Relaxed crystal structures

ZrVN (P4/nmm), no spin, relaxed in r2SCAN:
{"group": "P4/nmm", "origin": 2, "cell": {"a": 3.228, "c": 7.338}, "sites": [["Zr", "2c", 0.25, 0.25, 0.1614], ["V", "2c", 0.25, 0.25, 0.5719], ["N", "2c", 0.25, 0.25, 0.8499]]}
